Relaxed surfaces of AlCo2B2 (Cmmm)

Miller indices refer to the conventional cell with roughly a = 2.9 Å, b = 11.3 Å, c = 2.7 Å. A slab's termination, or an adsorbate's site, needn't be the most stable one. Unless it was free, the lattice is the bulk crystal's, which may come from another functional.

A (111) slab (12 Al, 24 B and 24 Co atoms), relaxed in r2SCAN with the first 20 atoms held:
60
Lattice="6.3895 0 0 2.7873 7.0965 0 0 0 24.5759" pbc="T T F"
B 2.121 1.851 10.91
B 6.709 5.399 10.91
Co 3.623 0.379 11.03
Co 1.822 3.928 11.03
Al 4.16 2.883 11.313
Al 8.749 6.431 11.313
Co 6.499 1.838 11.596
Co 4.698 5.386 11.596
B 1.611 0.366 11.716
B 6.2 3.914 11.716
B 7.396 3.292 12.86
B 5.595 6.841 12.86
Co 2.508 1.821 12.98
Co 7.096 5.369 12.98
Al 4.847 0.776 13.263
Al 3.046 4.324 13.263
Co 5.384 3.279 13.546
Co 3.583 6.827 13.546
B 6.886 1.807 13.666
B 5.085 5.355 13.666
B 2.701 2.433 6.997
B 7.289 5.981 6.997
Co 4.114 0.847 7.31
Al 4.686 3.361 7.332
Co 2.313 4.395 7.31
Al 2.885 6.909 7.332
B 2.106 0.912 7.547
B 6.695 4.46 7.547
Co 7.072 2.406 7.77
Co 5.271 5.954 7.77
B 3.245 0.377 8.951
B 7.834 3.925 8.951
Co 2.949 2.455 9.13
Co 7.537 6.003 9.13
Al 5.315 1.403 9.334
Al 3.514 4.951 9.334
Co 1.269 0.423 9.612
Co 5.857 3.971 9.612
B 7.302 2.46 9.772
B 5.501 6.008 9.772
B 1.705 1.199 14.803
B 6.293 4.747 14.803
Co 1.349 3.236 14.964
Co 5.937 6.784 14.964
Al 3.692 2.256 15.242
Al 8.28 5.804 15.242
Co 6.058 1.203 15.446
Co 4.257 4.752 15.446
B 5.762 3.281 15.625
B 3.961 6.829 15.625
Co 1.935 1.252 16.806
Co 6.524 4.801 16.806
B 6.901 2.747 17.029
B 5.1 6.295 17.029
Al 4.321 0.297 17.243
Al 2.52 3.845 17.243
Co 4.893 2.811 17.266
Co 3.092 6.359 17.266
B 6.307 1.226 17.579
B 4.505 4.774 17.579

A (041) slab (12 Al, 24 B and 24 Co atoms), relaxed in r2SCAN with the first 20 atoms held:
60
Lattice="5.9033 0 0 1.4861 7.7448 0 0 0 24.3577" pbc="T T F"
B 2.947 1.996 10.878
B 5.899 1.996 10.878
Co 1.477 7.623 11.051
Co 4.429 7.623 11.051
Al 2.952 5.517 11.212
Al 5.903 5.517 11.212
Co 1.475 3.411 11.373
Co 4.426 3.411 11.373
B 1.47 1.293 11.546
B 4.422 1.293 11.546
B 2.947 3.836 12.811
B 5.899 3.836 12.811
Co 2.942 1.717 12.984
Co 5.894 1.717 12.984
Al 2.952 7.356 13.146
Al 5.903 7.356 13.146
Co 1.475 5.25 13.307
Co 4.426 5.25 13.307
B 1.47 3.132 13.48
B 4.422 3.132 13.48
B 1.479 5.909 7.089
B 4.43 5.909 7.089
Al 2.946 1.684 7.217
Al 5.898 1.684 7.217
Co 1.477 3.828 7.337
Co 4.428 3.828 7.337
B 2.956 5.167 7.281
B 5.908 5.167 7.281
Co 2.959 7.272 7.58
Co 5.91 7.272 7.58
B 2.947 0.092 8.91
B 5.899 0.092 8.91
Al 2.95 3.636 9.244
Al 5.902 3.636 9.244
Co 1.467 5.757 9.216
Co 4.419 5.757 9.216
Co 1.483 1.515 9.448
Co 4.435 1.515 9.448
B 2.954 7.134 9.627
B 5.906 7.134 9.627
B 2.949 5.739 14.731
B 5.901 5.739 14.731
Co 2.934 3.613 14.91
Co 5.886 3.613 14.91
Al 1.467 1.493 15.114
Al 4.419 1.493 15.114
Co 1.485 7.117 15.142
Co 4.436 7.117 15.142
B 1.47 5.037 15.448
B 4.422 5.037 15.448
Co 2.944 5.602 16.778
Co 5.896 5.602 16.778
Co 2.941 1.301 17.02
Co 5.892 1.301 17.02
Al 1.471 3.444 17.141
Al 4.423 3.445 17.141
B 2.947 7.707 17.077
B 5.899 7.707 17.077
B 1.473 6.964 17.269
B 4.424 6.964 17.269

A (061) slab (14 Al, 28 B and 28 Co atoms), relaxed in r2SCAN with the first 26 atoms held:
70
Lattice="5.9033 0 0 1.4861 9.777 0 0 0 24.3742" pbc="T T F"
Co 1.475 4.523 10.28
Co 4.426 4.523 10.28
Co 2.942 0.996 10.662
Co 5.894 0.996 10.662
B 1.47 2.481 10.868
B 4.422 2.481 10.868
Al 2.952 8.741 11.237
Al 5.903 8.741 11.237
B 2.947 5.224 11.605
B 5.899 5.224 11.605
Co 1.475 6.709 11.812
Co 4.426 6.709 11.812
Co 2.942 3.181 12.194
Co 5.894 3.181 12.194
B 1.47 4.666 12.4
B 4.422 4.666 12.4
Al 1.466 1.149 12.769
Al 4.417 1.149 12.769
B 2.947 7.409 13.137
B 5.899 7.409 13.137
Co 1.475 8.894 13.343
Co 4.426 8.894 13.343
Co 2.942 5.367 13.726
Co 5.894 5.367 13.726
B 1.47 6.852 13.932
B 4.422 6.852 13.932
B 1.471 8.215 7.156
B 4.423 8.215 7.156
B 2.947 7.505 7.429
B 5.899 7.505 7.429
Co 2.949 9.562 7.403
Co 5.9 9.562 7.403
Co 1.47 6.27 7.841
Co 4.422 6.269 7.841
Al 2.947 4.219 8.046
Al 5.899 4.219 8.046
B 2.942 0.784 8.491
B 5.894 0.784 8.491
Co 1.479 2.275 8.813
Co 4.43 2.275 8.813
Co 1.471 8.572 9.261
Co 4.423 8.572 9.261
B 1.465 0.233 9.357
B 4.416 0.233 9.357
Al 2.947 6.525 9.708
Al 5.899 6.525 9.708
B 2.947 3.023 10.04
B 5.899 3.023 10.04
Al 1.468 3.36 14.324
Al 4.419 3.36 14.324
B 2.949 9.668 14.609
B 5.901 9.668 14.609
Co 2.945 1.326 14.744
Co 5.896 1.326 14.744
Co 2.937 7.61 15.244
Co 5.888 7.61 15.244
B 1.472 9.142 15.428
B 4.424 9.142 15.428
Al 1.468 5.602 15.97
Al 4.419 5.602 15.97
Co 2.941 3.538 16.239
Co 5.893 3.538 16.239
Co 1.461 0.153 16.624
Co 4.412 0.153 16.624
B 1.464 2.254 16.574
B 4.415 2.254 16.574
B 2.941 1.566 16.873
B 5.893 1.566 16.873
Al 1.479 8.069 17.421
Al 4.431 8.069 17.421

A (131) slab (12 Al, 24 B and 24 Co atoms), relaxed in r2SCAN with the first 24 atoms held:
60
Lattice="7.1419 0 0 -3.4908 7.0714 0 0 0 23.859" pbc="T T F"
Al 5.316 2.507 9.847
Al 0 6.043 9.847
B 1.67 1.929 10.511
B 3.496 5.465 10.511
Co 5.689 0.074 10.611
Co 0.373 3.61 10.611
Co 3.118 3.418 10.832
Co -2.199 6.954 10.832
B -0.005 1.563 10.933
B 1.821 5.099 10.933
Al 3.491 0.985 11.597
Al -1.826 4.521 11.597
B -0.156 0.408 12.262
B 1.67 3.944 12.262
Co 5.689 2.089 12.362
Co 0.373 5.624 12.362
Co 1.292 1.897 12.583
Co 3.118 5.432 12.583
B 5.312 0.042 12.683
B -0.005 3.577 12.683
Al 3.491 3 13.348
Al -1.826 6.535 13.348
B -0.156 2.422 14.012
B 1.67 5.958 14.012
B 3.565 1.318 7.027
B -1.752 4.854 7.027
B 1.913 0.97 7.301
Co 2.339 2.947 7.287
B 3.738 4.506 7.301
Co -2.978 6.483 7.287
Co 4.843 2.84 7.524
Co -0.473 6.376 7.524
Al 5.337 0.418 7.904
Al 0.021 3.954 7.904
Co 0.437 1.655 8.713
Co 2.263 5.191 8.713
B 3.514 3.483 8.806
B -1.802 7.019 8.806
Co 3.098 1.438 9.148
Co -2.218 4.974 9.148
B 1.797 3.161 9.192
B 3.622 6.697 9.192
Co 3.847 0.556 14.123
Co -1.469 4.092 14.123
Co 6.565 0.398 14.319
Co 1.248 3.934 14.319
B 5.302 2.047 14.449
B -0.014 5.582 14.449
Al 1.729 1.559 15.2
Al 3.555 5.094 15.2
Co 3.978 2.669 15.784
Co -1.339 6.205 15.784
Co -0.494 2.524 15.942
Co 1.331 6.059 15.942
B 5.173 1.034 16.057
B -0.143 4.57 16.057
B 3.499 0.627 16.217
B -1.817 4.163 16.217
Al -0.004 0.167 16.76
Al 1.821 3.702 16.76
